Relaxed structures from a DFT study of these cases:
- cleavage on the (0001) plane of TaN (P-6m2); WC-type structure
- the (0001) surface of TaN (P-6m2); WC-type structure

They can include metastable forms, forms that only their symmetry keeps from distorting, and reference structures, such as a clean host or a free molecule. Many lattices were held, and may come from another functional. Learned potentials proposed many of the starting structures, and made any amorphous part.

The crystal (TaN), relaxed in r2SCAN with the lattice free:
{"group": "P-6m2", "cell": {"a": 2.936, "c": 2.885}, "sites": [["N", "1d", "1/3", "2/3", 0.5], ["Ta", "1a", 0, 0, 0]]}

A slab (6 N and 6 Ta atoms, net moment 0.1 μB), relaxed in r2SCAN with the first 4 atoms held:
12
Lattice="2.9358 0 0 1.4679 2.5425 0 0 0 28.4" pbc="T T F"
N 2.935 1.696 12.019
Ta 2.935 0.001 13.461
N 2.935 1.696 14.904
Ta 2.935 0.001 16.346
N 1.468 0.849 6.681
Ta 2.935 0.001 7.647
N 2.935 1.696 9.182
Ta 2.935 0.001 10.579
N 2.935 1.696 17.773
Ta 2.935 0.001 19.229
N 2.935 1.696 20.612
Ta 1.468 0.849 22.042

A slab (6 N and 6 Ta atoms), relaxed in r2SCAN with the first 4 atoms held:
12
Lattice="2.9358 0 0 1.4679 2.5425 0 0 0 28.4" pbc="T T F"
N 2.936 1.695 12.019
Ta 0 0 13.461
N 2.936 1.695 14.904
Ta 0 0 16.346
N 2.936 1.695 6.567
Ta 0 0 7.604
N 2.936 1.695 9.178
Ta 0 0 10.57
N 2.936 1.695 17.79
Ta 0 0 19.236
N 2.936 1.695 20.647
Ta 0 0 22.117

The crystal (TaN), relaxed in PBEsol with the lattice free:
{"group": "P-6m2", "cell": {"a": 2.925, "c": 2.872}, "sites": [["N", "1d", "1/3", "2/3", 0.5], ["Ta", "1a", 0, 0, 0]]}

The crystal (TaN), relaxed in RPBE with the lattice free:
{"group": "P-6m2", "cell": {"a": 2.964, "c": 2.913}, "sites": [["N", "1d", "1/3", "2/3", 0.5], ["Ta", "1a", 0, 0, 0]]}

A slab (12 N and 12 Ta atoms), relaxed in r2SCAN with the first 8 atoms held:
24
Lattice="2.9358 0 0 0 5.085 0 0 0 28.4" pbc="T T F"
N 0 1.695 12.019
N 1.468 4.238 12.019
Ta 0 0 13.461
Ta 1.468 2.543 13.461
N 0 1.695 14.904
N 1.468 4.238 14.904
Ta 0 0 16.346
Ta 1.468 2.543 16.346
N 0 1.695 6.567
N 1.468 4.238 6.567
Ta 0 0 7.604
Ta 1.468 2.543 7.604
N 0 1.695 9.177
N 1.468 4.238 9.177
Ta 0 0 10.57
Ta 1.468 2.543 10.57
N 0 1.695 17.79
N 1.468 4.238 17.79
Ta 0 0 19.236
Ta 1.468 2.543 19.236
N 0 1.695 20.648
N 1.468 4.238 20.648
Ta 0 0 22.117
Ta 1.468 2.543 22.117

A slab (12 N and 12 Ta atoms), relaxed in r2SCAN with the first 6 atoms held:
24
Lattice="2.9358 0 0 0 5.085 0 0 0 29.8" pbc="T T F"
Ta 0.001 0 13.461
Ta 1.468 2.543 13.461
N 0.001 1.695 14.903
N 1.468 4.238 14.903
Ta 0.001 0 16.346
Ta 1.468 2.543 16.346
N 1.468 4.123 6.559
Ta 0.001 5.07 7.599
Ta 1.468 2.55 7.694
N 0.001 1.703 9.158
N 1.468 4.236 9.174
Ta 0.001 0.003 10.573
Ta 1.468 2.539 10.576
N 0.001 1.694 12.024
N 1.468 4.239 12.02
N 0.001 1.697 17.787
N 1.468 4.236 17.783
Ta 1.468 2.545 19.234
Ta 0.001 5.081 19.231
N 0.001 1.694 20.633
N 1.468 4.246 20.649
Ta 0.001 0.007 22.113
Ta 1.468 2.528 22.208
N 0.001 1.58 23.248

A slab (24 N and 24 Ta atoms), relaxed in r2SCAN with the first 16 atoms held:
48
Lattice="5.8717 0 0 2.9358 5.085 0 0 0 28.4" pbc="T T F"
N 2.936 1.695 12.019
N 5.872 1.695 12.019
N 4.404 4.238 12.019
N 7.34 4.238 12.019
Ta 0 0 13.461
Ta 2.936 0 13.461
Ta 1.468 2.543 13.461
Ta 4.404 2.543 13.461
N 2.936 1.695 14.904
N 5.872 1.695 14.904
N 4.404 4.238 14.904
N 7.34 4.238 14.904
Ta 0 0 16.346
Ta 2.936 0 16.346
Ta 1.468 2.543 16.346
Ta 4.404 2.543 16.346
N 2.936 1.695 6.567
N 5.872 1.695 6.567
N 4.404 4.238 6.567
N 7.34 4.238 6.567
Ta 0 0 7.604
Ta 2.936 0 7.604
Ta 1.468 2.543 7.604
Ta 4.404 2.543 7.604
N 2.936 1.695 9.177
N 5.872 1.695 9.177
N 4.404 4.238 9.177
N 7.34 4.238 9.177
Ta 0 0 10.57
Ta 2.936 0 10.57
Ta 1.468 2.543 10.57
Ta 4.404 2.543 10.57
N 2.936 1.695 17.79
N 5.872 1.695 17.79
N 4.404 4.238 17.79
N 7.34 4.238 17.79
Ta 0 0 19.236
Ta 2.936 0 19.236
Ta 1.468 2.543 19.236
Ta 4.404 2.543 19.236
N 2.936 1.695 20.648
N 5.872 1.695 20.648
N 4.404 4.238 20.648
N 7.34 4.238 20.648
Ta 0 0 22.117
Ta 2.936 0 22.117
Ta 1.468 2.543 22.117
Ta 4.404 2.543 22.117

A slab (24 N and 24 Ta atoms), relaxed in r2SCAN with the first 12 atoms held:
48
Lattice="5.8717 0 0 2.9358 5.085 0 0 0 29.8" pbc="T T F"
Ta 0 0 13.461
Ta 2.936 0 13.461
Ta 1.468 2.542 13.461
Ta 4.404 2.542 13.461
N 2.936 1.695 14.904
N 5.872 1.695 14.904
N 4.404 4.237 14.904
N 7.34 4.237 14.904
Ta 0 0 16.346
Ta 2.936 0 16.346
Ta 1.468 2.542 16.346
Ta 4.404 2.542 16.346
N 5.872 1.758 6.555
N 4.458 4.206 6.555
N 7.285 4.206 6.555
Ta 0 0 7.407
Ta 4.435 2.561 7.682
Ta 7.308 2.561 7.682
Ta 5.872 5.049 7.682
N 2.936 1.695 9.166
N 5.872 1.726 9.202
N 4.431 4.222 9.202
N 7.313 4.222 9.202
Ta 0 0 10.549
Ta 2.936 0.002 10.582
Ta 1.47 2.541 10.582
Ta 4.402 2.541 10.582
N 2.936 1.695 12.04
N 5.872 1.691 12.027
N 4.4 4.239 12.027
N 7.343 4.239 12.027
N 2.936 1.695 17.793
N 5.872 1.698 17.786
N 4.406 4.236 17.786
N 7.337 4.236 17.786
Ta 0 0 19.224
Ta 4.406 2.544 19.237
Ta 7.337 2.544 19.237
Ta 5.872 5.082 19.237
N 2.936 1.695 20.643
N 5.872 1.687 20.646
N 4.397 4.242 20.646
N 7.347 4.242 20.646
Ta 0 0 22.043
Ta 2.936 0.027 22.176
Ta 1.492 2.529 22.176
Ta 4.38 2.529 22.176
N 2.936 1.695 23.274
